Relaxed surfaces of SbDy3O6 (I213)

Miller indices refer to the conventional cell with roughly a = 10.6 Å. A slab's termination, or an adsorbate's site, needn't be the most stable one. Unless it was free, the lattice is the bulk crystal's, which may come from another functional.

A (111) slab (48 Dy, 96 O and 16 Sb atoms), relaxed in r2SCAN with the first 71 atoms held:
160
Lattice="15.0635 0 0 7.5318 13.0454 0 0 0 26.7081" pbc="T T F"
O 3.976 0.3 11.052
O 12.815 3.293 11.052
O 14.876 6.836 11.089
O 5.804 9.452 11.052
O 16.769 9.465 11.089
O 13.546 9.79 11.089
O 7.321 0.096 11.342
O 11.32 6.293 11.342
O 3.954 6.657 11.342
Dy 16.946 7.348 11.64
Dy 12.954 7.741 11.64
Dy 15.29 11.002 11.64
Dy 9.203 1.209 11.652
Sb 7.532 4.348 11.743
Dy 3.978 4.471 11.652
Dy 9.415 7.365 11.652
Sb 14.996 4.387 11.853
Sb 18.829 10.793 11.853
Sb 11.365 10.91 11.853
Dy 2.095 0.965 11.998
Dy 5.649 1.349 12.011
Dy 13.181 1.332 11.998
Dy 11.071 4.218 12.011
Dy 5.876 7.479 12.011
Dy 7.32 10.749 11.998
O 15.302 2.361 12.238
O 9.457 11.659 12.238
O 20.432 12.072 12.238
O 16.904 5 12.43
O 10.942 8.951 12.43
O 17.345 12.14 12.43
O 7.649 2.566 12.82
O 5.929 5.138 12.82
O 9.017 5.341 12.82
O 11.059 1.901 12.888
O 3.648 2.517 12.888
O 7.888 8.627 12.888
O 13.026 7.494 13.82
O 17.124 7.533 13.82
O 15.041 11.063 13.82
O 5.804 0.755 14.127
O 11.508 4.649 14.127
O 5.283 7.642 14.127
O 1.706 0.768 14.163
O 13.546 1.093 14.163
O 7.344 11.185 14.163
O 14.853 4.444 14.416
O 18.852 10.641 14.416
O 11.486 11.006 14.416
Dy 15.29 2.305 14.715
Dy 16.734 5.558 14.727
Dy 11.51 8.819 14.727
Dy 9.415 11.696 14.715
Dy 16.946 11.714 14.727
Dy 20.486 12.089 14.715
Sb 15.064 8.697 14.818
Sb 3.766 2.097 14.928
Sb 11.365 2.213 14.928
Sb 7.464 8.736 14.928
Dy 7.32 2.052 15.073
Dy 9.627 5.313 15.073
Dy 5.649 5.68 15.073
Dy 13.181 5.697 15.085
Dy 18.603 8.566 15.085
Dy 13.407 11.827 15.085
O 9.457 2.962 15.313
O 5.368 3.375 15.313
O 7.77 6.709 15.313
O 10.942 0.254 15.505
O 2.281 3.443 15.505
O 9.373 9.349 15.505
O 15.027 2.419 7.779
O 20.519 11.805 7.779
O 9.645 11.867 7.779
O 3.726 2.075 8.138
O 11.404 2.189 8.138
O 7.466 8.781 8.138
Sb 7.659 0.074 8.25
O 7.316 2.151 8.327
O 9.543 5.26 8.327
O 5.736 5.634 8.327
Sb 3.767 6.376 8.25
Sb 11.17 6.596 8.25
Sb 0 0 8.536
Dy 9.475 2.984 8.637
Dy 5.378 3.348 8.637
O 12.639 5.263 8.612
Dy 7.742 6.714 8.637
O 19.249 8.314 8.612
O 13.302 12.514 8.612
Dy 11.636 0.039 8.74
Dy 1.747 2.949 8.74
Dy 9.212 10.058 8.74
Dy 13.271 3.109 8.89
Dy 20.799 9.938 8.89
Dy 11.121 13.043 8.89
Dy 14.69 6.422 9.048
O 16.7 7.348 9.003
O 13.076 7.954 9.003
Dy 17.22 9.511 9.048
Dy 13.28 10.157 9.048
O 15.414 10.789 9.003
O 9.36 0.631 9.404
O 3.398 4.624 9.404
O 9.837 7.791 9.404
O 13.447 0.82 9.757
O 1.518 0.99 9.757
O 15.319 4.321 9.812
O 11.146 10.664 9.812
O 18.726 11.106 9.812
O 7.63 11.236 9.757
O 5.475 3.137 10.732
O 9.609 3.173 10.732
O 7.511 6.735 10.732
O 15.173 6.885 15.87
O 13.44 9.508 15.87
O 16.578 9.698 15.87
O 18.608 6.307 16
O 11.222 6.822 16
O 15.361 12.961 16
O 15.013 2.473 16.828
O 20.479 11.765 16.828
O 9.699 11.853 16.828
O 7.253 2.493 17.244
O 9.278 5.035 17.244
O 13.196 5.139 17.19
O 6.064 5.518 17.244
O 19.079 8.859 17.19
O 12.916 12.093 17.19
Dy 9.403 2.881 17.617
Dy 5.325 3.462 17.617
Dy 7.867 6.702 17.617
O 3.889 1.897 17.651
O 11.476 2.419 17.651
O 7.231 8.729 17.651
Sb 0 0 17.768
Dy 11.531 0.102 17.892
Dy 1.855 3.008 17.892
Dy 9.21 9.935 17.892
Sb 11.384 6.56 18.04
Sb 18.754 6.579 18.04
Sb 15.053 12.952 18.04
Dy 14.864 6.359 18.065
Dy 17.189 9.693 18.065
Dy 13.138 10.039 18.065
O 9.369 0.647 18.245
Dy 13.55 3.127 18.16
O 3.408 4.608 18.245
O 9.818 7.79 18.245
Dy 20.644 10.171 18.16
Dy 10.997 12.792 18.16
O 16.878 7.42 18.327
O 13.051 7.764 18.327
O 15.262 10.907 18.327
O 1.528 0.91 18.724
O 13.511 0.868 18.724
O 7.556 11.267 18.724
O 15.332 4.386 18.798
O 11.196 10.62 18.798
O 18.663 11.085 18.798

A (110) slab (24 Dy, 48 O and 8 Sb atoms), relaxed in r2SCAN with the first 34 atoms held:
80
Lattice="9.2245 0 0 -3.0748 8.6969 0 0 0 29.098" pbc="T T F"
O 0.457 7.533 11.624
Dy 4.439 3.017 11.801
O -0.933 5 11.843
Dy -1.723 7.348 11.801
O 5.025 7.31 11.759
O 0.801 0.768 11.979
Dy 1.364 5.558 12.013
O 5.606 0.993 12.199
O 5.675 4.279 13.328
O 8.1 2.361 13.446
Dy 1.352 2.305 13.457
O 2.532 6.915 13.567
Sb 4.53 0 13.684
O 3.532 2.366 13.707
Sb -1.51 4.387 13.752
O 1.054 4.444 13.895
Dy 4.785 6.4 13.896
O -2.274 6.836 13.872
O 0.801 1.093 15.202
O 5.606 0.789 15.287
Dy 4.797 3.13 15.34
O 3.839 5.103 15.412
Dy 7.86 1.332 15.567
Dy 1.723 5.697 15.567
O 0.457 7.494 15.722
Dy -1.723 7.741 15.794
O 5.025 7.723 15.848
O 6.913 3.293 15.933
Dy 4.439 0.122 17.238
O 0.764 4.649 17.24
O 4.128 2.309 17.262
Sb 1.565 2.213 17.383
O -2.021 6.293 17.428
Sb 4.64 6.445 17.45
O 0.391 0.282 7.496
O 3.84 5.452 7.672
O -0.452 5.372 8.037
Dy -1.207 7.499 8.005
O 6.58 3.126 8.08
Dy 7.957 1.391 8.175
Dy 1.761 5.686 8.191
Dy 4.452 3.531 8.34
O 0.914 7.827 8.278
O 2.082 3.51 8.583
Dy 7.577 4.474 9.568
O 6.924 0.32 9.688
Sb 4.655 6.577 9.783
O -2.117 6.698 9.761
O 4.038 1.948 9.915
Sb 1.704 2.099 9.879
O -0.468 2.467 9.948
Dy 1.738 8.575 10.138
O 5.177 4.574 10.196
O 2.582 6.288 10.206
O 2.131 3.363 11.425
Dy 7.881 0.954 11.604
O 2.617 6.878 17.535
O 2.124 0.257 17.748
O -0.533 1.928 17.702
Dy -1.322 4.23 17.675
Dy 1.731 5.315 19.112
O 5.204 7.792 19.062
O 2.044 2.967 19.229
O 5.25 0.778 19.404
Dy 4.438 3.019 19.408
O 3.89 5.142 19.427
Dy -1.732 7.291 19.408
O 6.707 3.413 19.55
Dy 7.607 1.244 19.676
O -0.485 5.289 19.715
O 2.327 0.004 20.684
O 2.055 6.812 20.701
O -0.32 2.469 20.891
O 6.447 6.016 20.941
Dy 4.391 6.675 20.851
Sb 7.676 4.326 21.113
Dy 1.83 1.947 21.182
Sb 4.867 0.005 21.262
O 6.934 0.04 21.416
O 3.799 2.641 21.387

A (211) slab (36 Dy, 72 O and 12 Sb atoms), relaxed in r2SCAN with the first 44 atoms held:
120
Lattice="9.2245 0 0 0 15.0635 0 0 0 28.342" pbc="T T F"
O 4.128 7.554 12.018
O 8.75 14.825 11.975
Dy 1.71 11.086 12.126
Sb 1.565 7.532 12.171
Sb 1.565 0.067 12.287
O 4.128 0.188 12.383
O 3.532 3.743 12.44
Dy 1.352 3.993 12.379
O 8.1 4.004 12.435
O 8.75 7.414 12.592
O 3.875 11.11 12.562
O 8.681 11.415 12.64
O 1.95 13.223 13.036
Dy 4.439 5.649 13.091
Dy 4.427 13.181 13.074
Dy 4.797 2.11 13.205
O 6.606 9.26 13.22
O 6.606 13.358 13.259
O 6.913 1.518 13.368
O 1.95 9.134 13.449
O 2.142 6.047 13.517
Dy 4.427 9.188 13.467
Dy 7.872 14.837 14.292
O 5.675 4.122 14.353
Sb 7.605 11.298 14.423
O 1.054 3.555 14.518
Sb 7.715 3.699 14.462
Dy 7.514 7.744 14.545
O 0.764 0.21 14.723
O 5.217 7.176 14.677
O 8.292 5.607 15.074
O 3.839 2.038 15.177
O 8.681 9.695 15.212
O 3.875 13.003 15.19
O 8.681 12.782 15.416
Dy 1.71 13.393 15.387
O 3.875 9.78 15.516
Dy 1.364 5.437 15.632
Dy 1.723 1.883 15.772
Dy 1.71 9.415 15.755
O 2.6 7.293 16.324
O 7.203 0.022 16.367
Sb 4.64 0 16.519
Dy 4.785 3.554 16.475
Dy 7.994 3.626 7.803
O 0.629 0.041 7.874
O 0.554 11.258 7.859
O 0.968 3.691 8.008
Sb 7.896 7.487 8.117
Sb 7.823 0.06 8.247
Dy 7.561 11.537 8.189
O 5.387 11.705 8.204
O 0.581 7.755 8.283
O 5.992 3.532 8.36
O 8.136 5.626 8.69
Dy 1.503 5.655 8.812
Dy 1.356 13.173 8.772
O 3.489 6.193 8.89
Dy 1.726 9.68 8.879
O 3.674 1.751 9.013
O 8.31 1.889 8.974
Dy 1.46 1.753 9.081
O 3.801 9.21 9.111
O 8.415 13.312 9.08
Sb 4.577 3.459 9.697
O 7.201 7.9 9.906
O 2.583 11.622 9.912
O 6.837 0.02 10.018
Dy 4.769 7.37 10
Sb 4.658 11.092 9.952
O 7.398 11.085 10.165
Dy 4.59 0.157 10.309
O 2.112 14.684 10.299
O 0.829 5.442 10.812
O 0.784 9.589 10.803
O 5.126 13.075 10.797
O 5.566 2.242 10.947
O 0.786 2.275 11.08
Dy 7.875 5.823 11.174
Dy 7.369 13.123 11.229
Dy 7.797 1.764 11.335
O 5.755 5.651 11.257
Dy 7.936 9.501 11.499
Sb 4.716 7.594 16.586
O 7.022 7.816 16.662
Dy 4.47 11.492 16.744
O 6.631 11.273 16.774
O 2.084 11.475 16.83
O 2.57 14.979 16.913
O 2.375 3.805 17.016
O 6.895 3.648 17.104
O 4.864 5.674 17.191
O 0.401 1.79 17.479
Dy 7.555 13.198 17.487
Dy 7.389 5.803 17.582
O 0.36 5.887 17.588
Dy 8.001 9.754 17.645
O 5.052 1.542 17.816
Dy 7.514 1.568 17.809
O 0.918 9.083 17.793
O 5.176 13.565 17.85
O 8.98 11.776 18.281
Dy 1.815 7.233 18.558
Sb 1.268 3.736 18.745
Dy 1.262 0.172 18.792
Sb 1.551 11.273 18.79
O 4.362 10.912 18.931
O 8.38 14.838 18.852
O 6.342 6.787 19.247
O 2.195 13.208 19.218
O 2.429 5.155 19.425
O 2.219 2.071 19.521
Dy 5.296 8.937 19.526
O 7.229 9.6 19.543
Dy 4.624 5.569 19.604
O 3.571 7.592 19.752
Dy 4.263 13.066 19.76
Dy 4.329 1.802 19.912
O 5.307 3.628 20.085
O 4.516 14.905 20.661
